Relaxed structures from a DFT study of As on Si's site in Si3N4 (P63/m)

They can include metastable forms and reference structures, such as a clean host or a free molecule. Learned potentials proposed many of the starting structures, and made any amorphous part.

A periodic cell (AsN96Si71, charge -3), relaxed in DD-r2SCAN (24.8% exact exchange):
168
Lattice="0 -13.1054 0 11.3496 -6.5527 0 -3.7832 6.5527 11.5686" pbc="T T T"
N 8.565 -15.25 0.716
Si 5.364 -14.607 0.722
Si 9.969 -14.254 0.714
N 5.173 -12.899 0.712
N 1.346 -11.174 0.703
N 8.942 -11.135 0.726
Si -0.219 -10.455 0.716
Si 7.35 -10.428 0.745
N 4.827 -8.792 0.68
N -0.034 -8.749 0.683
N 7.562 -8.721 0.702
Si 1.555 -8.105 0.717
Si 9.146 -8.065 0.744
N 1.419 -6.372 0.727
N 8.958 -6.343 0.726
N 5.182 -4.489 0.707
Si 3.584 -3.875 0.73
N 1.028 -2.184 0.716
N 3.776 -2.167 0.729
Si 2.399 -1.143 0.729
Si 6.168 -7.693 0.771
N 3.767 -10.929 2.118
N 2.251 -8.717 2.145
N 6.054 -6.66 2.115
N 10.342 -17.49 2.163
Si 7.78 -15.736 2.171
N 6.203 -15.036 2.165
N 2.354 -13.307 2.17
N 9.981 -13.322 2.155
Si 5.148 -11.935 2.163
Si 2.198 -11.576 2.162
Si 9.77 -11.605 2.176
N 6.565 -10.98 2.164
Si 3.957 -9.165 2.158
N 10.022 -8.477 2.158
Si 1.392 -5.42 2.173
Si 8.95 -5.413 2.188
Si 6.029 -4.971 2.167
N 0.015 -4.379 2.164
N 2.789 -4.388 2.179
N 7.612 -4.332 2.154
Si 0.207 -2.663 2.168
As 4.47 -7.053 3.151
N 8.565 -15.211 3.611
Si 5.364 -14.604 3.616
Si 9.981 -14.243 3.617
N 5.159 -12.895 3.609
N 8.93 -11.258 3.615
N 1.353 -11.168 3.623
Si -0.225 -10.468 3.628
Si 7.372 -10.394 3.612
N 4.746 -8.883 3.629
N -0.035 -8.758 3.637
N 7.664 -8.818 3.595
Si 1.554 -8.122 3.606
Si 9.09 -8.085 3.618
N 1.386 -6.383 3.609
N 9.023 -6.335 3.616
N 5.245 -4.428 3.618
Si 3.615 -3.88 3.622
N 1.026 -2.187 3.613
N 3.778 -2.165 3.616
Si 2.396 -1.148 3.613
Si 1.392 -5.415 5.048
Si 5.165 -11.957 5.062
Si 2.191 -11.605 5.065
N 3.77 -10.957 5.1
N 6.564 -10.977 5.066
Si 4.003 -9.246 5.073
N 2.392 -8.55 5.065
N -1.365 -6.769 5.078
Si 8.892 -5.422 5.064
Si -1.579 -5.055 5.051
Si 6.038 -5.037 5.087
N 0.014 -4.379 5.058
N 2.789 -4.392 5.056
N 7.603 -4.292 5.06
Si 0.205 -2.662 5.058
Si 7.782 -2.617 5.061
N -1.333 -1.935 5.071
N 6.207 -1.909 5.067
N 2.354 -0.215 5.064
N -1.026 2.16 5.074
N 6.388 -6.606 5.24
Si 6.225 -7.66 6.447
N 8.579 -15.24 6.52
N 5.171 -12.903 6.519
N 1.359 -11.155 6.515
N 8.941 -11.158 6.502
Si -0.22 -10.455 6.508
Si 7.359 -10.435 6.488
N 0.003 -8.746 6.532
N 4.803 -8.71 6.51
Si 1.588 -8.074 6.504
Si 9.151 -8.066 6.495
Si -1.36 -7.704 6.518
N 1.415 -6.353 6.504
N 9.03 -6.345 6.53
N 5.168 -4.505 6.528
Si 3.587 -3.881 6.508
N 1.025 -2.184 6.51
N 3.777 -2.17 6.506
Si 5.364 -1.507 6.513
Si 2.401 -1.149 6.51
N 7.582 -8.747 6.553
N 6.556 -10.95 7.949
Si 4.01 -9.201 7.944
Si 1.382 -5.403 7.946
Si 5.984 -5.065 7.936
Si -1.583 -5.041 7.945
N 0.003 -4.375 7.945
Si 0.208 -2.665 7.947
Si 5.156 -11.953 7.953
N 3.783 -10.915 7.965
N 2.417 -8.516 7.956
N -1.387 -6.758 7.964
N 6.149 -6.771 7.99
N 2.774 -4.388 7.953
N 7.573 -4.375 7.957
Si 7.773 -2.669 7.951
N -1.364 -1.97 7.956
N 6.204 -1.949 7.96
N 2.373 -0.204 7.957
Si -2.402 1.142 7.956
Si 2.202 1.514 7.956
N -1.016 2.178 7.969
Si 7.351 -10.446 9.391
N 0.003 -8.736 9.411
N 4.796 -8.728 9.41
N 7.565 -8.741 9.413
Si 1.587 -8.062 9.397
Si -1.375 -7.707 9.403
Si 6.188 -7.702 9.402
N 1.407 -6.348 9.392
N -2.421 -4.601 9.391
N 5.163 -4.583 9.4
Si 3.584 -3.895 9.402
N 1.014 -2.174 9.387
N 3.782 -2.184 9.392
Si -2.199 -1.523 9.395
Si 5.365 -1.513 9.406
Si 2.403 -1.149 9.41
N -2.366 0.199 9.408
N 5.175 0.204 9.402
N 1.369 1.964 9.4
Si -0.206 2.661 9.407
N -2.769 4.382 9.4
N 6.544 -10.95 10.836
N 3.779 -10.922 10.844
Si 3.986 -9.216 10.846
N 2.415 -8.502 10.842
N -1.411 -6.764 10.843
N 6.162 -6.753 10.849
Si 1.38 -5.402 10.843
Si -1.59 -5.048 10.837
Si 5.981 -5.038 10.848
N -0.007 -4.385 10.81
N 2.783 -4.399 10.844
N 7.575 -4.377 10.848
Si 0.216 -2.679 10.837
Si 7.775 -2.666 10.848
N -1.373 -1.982 10.841
N 6.202 -1.955 10.849
N 2.364 -0.204 10.844
Si 5.147 -11.961 10.851
Si -2.399 1.137 10.855
Si 2.194 1.51 10.855
N -1.006 2.162 10.856

A periodic cell (AsN96Si71, charge +1), relaxed in r2SCAN:
168
Lattice="0 -13.173 0 11.4081 -6.5865 0 -3.8027 6.5865 11.6245" pbc="T T T"
N 8.624 -15.344 0.729
Si 5.392 -14.694 0.726
Si 10.028 -14.327 0.73
N 5.212 -12.969 0.727
N 1.374 -11.203 0.727
N 8.981 -11.201 0.731
Si -0.21 -10.5 0.725
Si 7.397 -10.505 0.726
N -0.001 -8.783 0.727
N 4.82 -8.764 0.721
N 7.604 -8.782 0.743
Si 1.587 -8.104 0.722
Si 9.201 -8.102 0.724
Si 6.224 -7.758 0.685
N 1.408 -6.382 0.726
N 9.004 -6.379 0.728
N 5.174 -4.612 0.722
Si 3.583 -3.909 0.723
N 1.021 -2.178 0.724
N 3.801 -2.196 0.728
Si 2.421 -1.155 0.724
Si 3.991 -9.278 2.149
N 6.185 -6.766 2.142
N 10.39 -17.587 2.181
Si 7.82 -15.833 2.182
N 6.227 -15.149 2.182
N 2.393 -13.381 2.179
N 10.003 -13.378 2.182
Si 5.179 -12.026 2.178
Si 2.202 -11.661 2.178
Si 9.823 -11.657 2.177
N 3.798 -10.983 2.181
N 6.581 -10.997 2.181
N 2.428 -8.554 2.178
N 10.043 -8.55 2.177
Si 1.381 -5.436 2.179
Si 8.988 -5.425 2.175
Si 6.012 -5.01 2.173
N 0.002 -4.392 2.181
N 2.783 -4.414 2.179
N 7.609 -4.381 2.183
Si 0.221 -2.679 2.176
N 8.626 -15.341 3.635
Si 5.392 -14.695 3.634
Si 10.032 -14.325 3.635
N 5.212 -12.969 3.634
N 1.373 -11.204 3.632
N 8.986 -11.206 3.635
Si 7.398 -10.553 3.634
Si -0.21 -10.498 3.632
N 0.001 -8.784 3.633
N 4.803 -8.788 3.633
N 7.644 -8.811 3.633
Si 1.589 -8.106 3.633
Si 9.246 -8.09 3.632
As 6.235 -7.735 3.633
N 1.412 -6.384 3.633
N 8.984 -6.381 3.632
N 5.172 -4.617 3.633
Si 3.579 -3.908 3.633
N 1.022 -2.179 3.632
N 3.802 -2.197 3.633
Si 2.421 -1.156 3.631
Si 5.179 -12.026 5.089
Si 2.202 -11.66 5.085
N 3.798 -10.983 5.085
N 6.581 -10.998 5.087
Si 3.991 -9.278 5.118
N 2.428 -8.554 5.088
N -1.405 -6.792 5.088
N 6.185 -6.766 5.124
Si 1.381 -5.436 5.087
Si 8.988 -5.425 5.09
Si -1.585 -5.071 5.092
Si 6.012 -5.01 5.093
N 0.002 -4.392 5.085
N 2.783 -4.413 5.087
N 7.609 -4.381 5.084
Si 0.221 -2.679 5.087
Si 7.82 -2.66 5.088
N -1.365 -1.964 5.087
N 6.227 -1.976 5.087
N 2.393 -0.208 5.083
N -1.018 2.172 5.084
N 8.624 -15.345 6.541
N 5.211 -12.969 6.54
N 1.374 -11.203 6.536
N 8.981 -11.202 6.538
Si -0.211 -10.499 6.539
Si 7.397 -10.505 6.542
N -0.001 -8.783 6.538
N 4.82 -8.764 6.546
N 7.605 -8.782 6.523
Si 1.587 -8.104 6.545
Si 9.201 -8.102 6.54
Si -1.38 -7.74 6.543
N 1.409 -6.382 6.541
N 9.004 -6.38 6.537
N 5.174 -4.612 6.544
Si 3.583 -3.909 6.543
N 1.021 -2.178 6.538
N 3.801 -2.196 6.539
Si 5.393 -1.521 6.542
Si 2.421 -1.155 6.536
Si 6.224 -7.758 6.581
Si 5.183 -12.018 7.993
N 3.802 -10.977 7.992
N 6.585 -10.995 7.991
Si 4.007 -9.263 8.006
N 2.427 -8.556 7.994
N -1.408 -6.791 7.993
N 6.193 -6.789 8.002
Si 1.379 -5.432 7.994
Si -1.592 -5.068 7.995
Si 6.013 -5.06 8
N -0.002 -4.391 7.992
N 2.782 -4.411 7.995
N 7.604 -4.389 7.99
Si 0.209 -2.676 7.988
Si 7.815 -2.671 7.994
N -1.377 -1.969 7.989
N 6.228 -1.972 7.993
N 2.393 -0.204 7.986
Si -2.423 1.157 7.994
Si 2.209 1.52 7.989
N -1.02 2.174 7.99
Si 7.395 -10.499 9.446
N -0.002 -8.782 9.445
N 7.603 -8.782 9.441
Si 1.589 -8.106 9.448
Si -1.383 -7.741 9.446
N 1.409 -6.381 9.447
N -2.429 -4.615 9.445
N 5.175 -4.615 9.449
Si 3.59 -3.911 9.447
N 1.017 -2.174 9.44
N 3.8 -2.194 9.45
Si -2.213 -1.518 9.443
Si 5.393 -1.518 9.445
Si 2.42 -1.155 9.433
N -2.398 0.206 9.444
N 5.21 0.206 9.445
N 1.373 1.971 9.442
Si -0.213 2.675 9.443
N -2.785 4.412 9.445
N 4.821 -8.761 9.451
Si 6.223 -7.741 9.458
Si 5.183 -12.016 10.896
N 3.802 -10.976 10.901
N 6.585 -10.997 10.899
Si 4.011 -9.258 10.903
N 2.426 -8.558 10.9
N -1.409 -6.792 10.898
N 6.197 -6.79 10.904
Si 1.38 -5.432 10.898
Si -1.594 -5.069 10.897
Si 6.014 -5.065 10.9
N -0.002 -4.391 10.9
N 2.782 -4.408 10.902
N 7.604 -4.39 10.899
Si 0.204 -2.677 10.885
Si 7.816 -2.674 10.897
N -1.377 -1.969 10.896
N 6.229 -1.969 10.899
N 2.391 -0.202 10.888
Si -2.424 1.155 10.897
Si 2.21 1.526 10.891
N -1.02 2.174 10.896

A periodic cell (AsN96Si71, charge -1), relaxed in r2SCAN:
168
Lattice="0 -13.173 0 11.4081 -6.5865 0 -3.8027 6.5865 11.6245" pbc="T T T"
N 8.624 -15.348 0.734
Si 5.391 -14.694 0.728
Si 10.029 -14.328 0.723
N 5.214 -12.967 0.728
N 1.371 -11.208 0.726
N 8.965 -11.226 0.696
Si -0.211 -10.5 0.731
Si 7.389 -10.498 0.73
N 0.002 -8.785 0.729
N 4.817 -8.753 0.735
N 7.601 -8.779 0.737
Si 1.592 -8.1 0.724
Si 9.193 -8.107 0.724
Si 6.222 -7.737 0.737
N 1.404 -6.378 0.72
N 9.011 -6.381 0.732
N 5.176 -4.611 0.744
Si 3.586 -3.915 0.72
N 1.011 -2.175 0.72
N 3.801 -2.198 0.728
Si 2.417 -1.161 0.723
N 10.385 -17.584 2.182
Si 7.813 -15.848 2.188
N 6.227 -15.143 2.182
N 2.392 -13.378 2.176
N 9.999 -13.381 2.174
Si 5.183 -12.017 2.182
Si 2.209 -11.654 2.178
Si 9.809 -11.656 2.155
N 3.801 -10.976 2.177
N 6.584 -10.997 2.186
Si 4.011 -9.257 2.182
N 2.426 -8.553 2.182
N 10.027 -8.557 2.177
N 6.196 -6.789 2.191
Si 1.376 -5.43 2.17
Si 8.98 -5.432 2.189
Si 6.004 -5.063 2.209
N -0.007 -4.39 2.177
N 2.779 -4.41 2.173
N 7.599 -4.39 2.187
Si 0.205 -2.673 2.171
N 8.617 -15.348 3.639
Si 5.39 -14.696 3.638
Si 10.023 -14.332 3.63
N 5.209 -12.969 3.633
N 1.373 -11.196 3.628
N 8.978 -11.211 3.62
Si -0.218 -10.5 3.639
Si 7.398 -10.5 3.633
N -0.001 -8.784 3.629
N 4.822 -8.759 3.633
N 7.607 -8.784 3.634
Si 1.588 -8.104 3.633
Si 9.198 -8.101 3.634
Si 6.228 -7.74 3.642
N 1.409 -6.378 3.629
N 9.011 -6.378 3.64
Si 3.584 -3.912 3.628
N 1.012 -2.168 3.623
N 3.798 -2.194 3.625
Si 2.417 -1.154 3.627
N 5.161 -4.637 3.667
Si 5.185 -12.017 5.084
Si 2.215 -11.643 5.079
N 3.807 -10.974 5.073
N 6.593 -11.007 5.085
Si 4.014 -9.259 5.084
N 2.432 -8.549 5.086
N -1.387 -6.794 5.075
N 6.217 -6.817 5.108
Si 1.364 -5.424 5.077
Si 8.97 -5.431 5.11
Si -1.594 -5.078 5.073
N -0.015 -4.389 5.086
N 7.581 -4.394 5.087
N 2.706 -4.339 5.057
Si 0.213 -2.675 5.078
Si 7.81 -2.679 5.105
N -1.367 -1.973 5.078
N 6.216 -1.979 5.09
N 2.383 -0.195 5.076
N -1.024 2.177 5.09
Si 5.996 -5.089 5.158
N 8.607 -15.304 6.53
N 5.207 -12.957 6.536
N 1.397 -11.183 6.529
N 8.984 -11.242 6.535
Si -0.205 -10.507 6.549
Si 7.414 -10.532 6.538
N 0.004 -8.782 6.534
N 4.836 -8.778 6.534
N 7.654 -8.829 6.528
Si 1.591 -8.105 6.542
Si 9.224 -8.097 6.539
Si 6.288 -7.809 6.532
Si -1.389 -7.749 6.534
N 1.433 -6.369 6.539
N 9.03 -6.392 6.54
N 5.012 -4.709 6.523
Si 3.524 -3.839 6.503
N 1.018 -2.166 6.534
N 3.797 -2.152 6.527
Si 2.409 -1.127 6.536
Si 5.406 -1.51 6.552
Si 5.187 -12.018 7.994
N 3.809 -10.977 7.994
N 6.597 -11.009 7.993
Si 4.023 -9.265 7.994
N 2.429 -8.57 7.993
N 6.293 -6.903 7.994
N -1.375 -6.799 7.99
As 4.736 -5.885 7.993
Si 1.37 -5.418 7.991
Si -1.586 -5.088 7.988
N -0.008 -4.387 7.992
N 7.679 -4.357 7.992
N 2.712 -4.298 7.992
Si 0.218 -2.672 7.992
Si 7.805 -2.741 7.992
N -1.36 -1.976 7.992
N 6.234 -1.936 7.993
N 2.376 -0.187 7.994
Si -2.474 1.201 7.992
Si 2.21 1.539 7.996
N -0.945 2.117 7.993
Si 7.413 -10.532 9.447
N 0.004 -8.782 9.449
Si 1.592 -8.106 9.443
Si -1.389 -7.749 9.445
N 1.433 -6.37 9.444
N -2.425 -4.655 9.442
Si -2.184 -1.51 9.445
Si 5.406 -1.509 9.434
N -2.379 0.194 9.445
Si -0.205 2.665 9.437
N 4.836 -8.779 9.455
N 7.654 -8.829 9.459
Si 6.288 -7.809 9.457
N 5.012 -4.71 9.464
Si 3.524 -3.839 9.481
N 1.019 -2.166 9.45
N 3.797 -2.151 9.459
Si 2.409 -1.126 9.452
N 5.208 0.217 9.451
N 1.398 1.989 9.463
N -2.802 4.456 9.453
Si 5.996 -5.09 10.83
Si 5.183 -12.017 10.905
N 3.807 -10.974 10.916
N 6.592 -11.006 10.902
Si 4.015 -9.26 10.906
N 2.432 -8.549 10.9
N -1.387 -6.794 10.903
N 6.217 -6.818 10.881
Si 1.365 -5.424 10.905
Si -1.594 -5.079 10.9
N -0.014 -4.389 10.897
N 7.581 -4.394 10.898
N 2.706 -4.339 10.928
Si 0.214 -2.674 10.905
Si 7.809 -2.679 10.879
N -1.366 -1.973 10.907
N 6.215 -1.979 10.896
N 2.384 -0.194 10.913
Si -2.438 1.156 10.874
Si 2.214 1.531 10.916
N -1.024 2.176 10.894

A periodic cell (AsN96Si71, charge -3), relaxed in r2SCAN:
168
Lattice="0 -13.173 0 11.4081 -6.5865 0 -3.8027 6.5865 11.6245" pbc="T T T"
N 8.609 -15.327 0.721
Si 5.391 -14.681 0.726
Si 10.02 -14.328 0.719
N 5.199 -12.965 0.716
N 1.352 -11.231 0.707
N 8.988 -11.193 0.731
Si -0.22 -10.509 0.719
Si 7.388 -10.482 0.749
N -0.034 -8.795 0.686
N 4.856 -8.837 0.68
N 7.602 -8.766 0.705
Si 1.563 -8.147 0.721
Si 9.194 -8.106 0.747
N 1.428 -6.405 0.731
N 9.005 -6.376 0.729
N 5.208 -4.513 0.71
Si 3.603 -3.895 0.733
N 1.034 -2.194 0.72
N 3.796 -2.177 0.732
Si 2.412 -1.148 0.732
Si 6.201 -7.732 0.77
N 3.788 -10.98 2.129
N 6.095 -6.695 2.122
N 10.395 -17.581 2.174
Si 7.82 -15.817 2.182
N 6.236 -15.112 2.176
N 2.366 -13.374 2.18
N 10.032 -13.39 2.166
Si 5.173 -11.994 2.174
Si 9.82 -11.665 2.188
Si 2.212 -11.633 2.173
N 6.599 -11.036 2.175
Si 3.982 -9.201 2.171
N 2.262 -8.761 2.156
N 10.075 -8.519 2.168
Si 1.398 -5.448 2.184
Si 8.995 -5.441 2.198
Si 6.06 -4.998 2.176
N 0.015 -4.402 2.174
N 2.804 -4.413 2.189
N 7.65 -4.354 2.165
Si 0.208 -2.676 2.178
As 4.494 -7.091 3.167
N 8.609 -15.29 3.629
Si 5.391 -14.678 3.634
Si 10.031 -14.316 3.635
N 5.186 -12.96 3.627
N 8.976 -11.315 3.633
N 1.36 -11.225 3.64
Si -0.225 -10.522 3.644
Si 7.41 -10.445 3.63
N 7.699 -8.859 3.613
Si 1.561 -8.164 3.624
Si 9.136 -8.128 3.635
N 1.396 -6.416 3.627
N 9.069 -6.369 3.633
N 5.271 -4.453 3.635
Si 3.634 -3.9 3.639
N 1.032 -2.198 3.63
N 3.797 -2.177 3.633
Si 2.408 -1.153 3.63
N 4.781 -8.94 3.655
N -0.035 -8.803 3.655
Si 5.192 -12.019 5.087
Si 2.201 -11.666 5.09
N 3.788 -11.016 5.127
N 6.598 -11.034 5.09
Si 4.022 -9.296 5.102
N 2.405 -8.594 5.091
N -1.373 -6.804 5.103
Si 1.399 -5.442 5.073
Si 8.94 -5.45 5.088
Si -1.587 -5.081 5.075
Si 6.067 -5.066 5.112
N 0.015 -4.401 5.082
N 2.804 -4.416 5.08
N 7.641 -4.317 5.085
Si 0.206 -2.676 5.082
Si 7.822 -2.632 5.085
N -1.339 -1.944 5.095
N 6.24 -1.919 5.092
N 2.365 -0.217 5.088
N -1.031 2.171 5.098
N 6.411 -6.646 5.258
N 1.365 -11.213 6.547
N 8.986 -11.215 6.534
Si -0.221 -10.508 6.539
Si 7.396 -10.488 6.519
N 4.827 -8.755 6.545
Si 1.596 -8.115 6.537
Si 9.197 -8.108 6.526
Si -1.368 -7.744 6.549
Si 6.254 -7.699 6.478
N 1.423 -6.386 6.535
Si 3.606 -3.901 6.54
N 1.031 -2.195 6.541
N 3.796 -2.181 6.537
Si 5.392 -1.515 6.544
Si 2.413 -1.156 6.54
N 8.623 -15.319 6.551
N 5.198 -12.97 6.55
N 0.003 -8.791 6.564
N 7.619 -8.791 6.582
N 9.075 -6.378 6.56
N 5.195 -4.529 6.561
Si 5.182 -12.015 7.992
N 3.802 -10.972 8.005
N 6.59 -11.007 7.987
Si 4.029 -9.249 7.985
N 2.429 -8.56 7.996
N -1.395 -6.792 8.002
N 6.18 -6.805 8.028
Si 1.389 -5.431 7.985
Si -1.592 -5.067 7.983
Si 6.014 -5.09 7.976
N 0.003 -4.397 7.983
N 2.789 -4.412 7.992
N 7.611 -4.398 7.996
Si 0.209 -2.678 7.985
Si 7.813 -2.682 7.99
N -1.371 -1.98 7.994
N 6.236 -1.959 7.999
N 2.385 -0.205 7.993
Si -2.415 1.148 7.994
Si 2.213 1.521 7.994
N -1.022 2.188 8.007
Si 7.388 -10.5 9.436
Si 1.595 -8.104 9.443
Si -1.382 -7.746 9.449
Si 6.22 -7.741 9.448
N 1.415 -6.381 9.438
N -2.435 -4.624 9.436
N 5.19 -4.607 9.446
Si 3.602 -3.916 9.448
N 1.019 -2.184 9.431
N 3.801 -2.195 9.437
Si -2.21 -1.531 9.441
N 5.203 0.204 9.447
N 1.375 1.974 9.444
N -2.783 4.405 9.445
N 0.002 -8.781 9.457
N 4.821 -8.771 9.457
N 7.604 -8.786 9.458
Si 5.393 -1.52 9.451
Si 2.415 -1.155 9.453
N -2.377 0.199 9.453
Si -0.207 2.675 9.452
Si 5.173 -12.022 10.903
N 3.798 -10.977 10.897
N 6.578 -11.007 10.888
Si 4.006 -9.263 10.899
N 2.428 -8.544 10.895
N -1.419 -6.798 10.896
N 6.194 -6.787 10.903
Si 1.387 -5.429 10.895
Si -1.598 -5.073 10.89
Si 6.012 -5.064 10.901
N -0.007 -4.408 10.862
N 2.798 -4.424 10.897
N 7.614 -4.399 10.901
Si 0.219 -2.692 10.889
Si 7.816 -2.68 10.901
N -1.379 -1.992 10.893
N 6.236 -1.965 10.901
N 2.377 -0.204 10.893
Si -2.412 1.143 10.907
Si 2.205 1.519 10.906
N -1.011 2.173 10.908
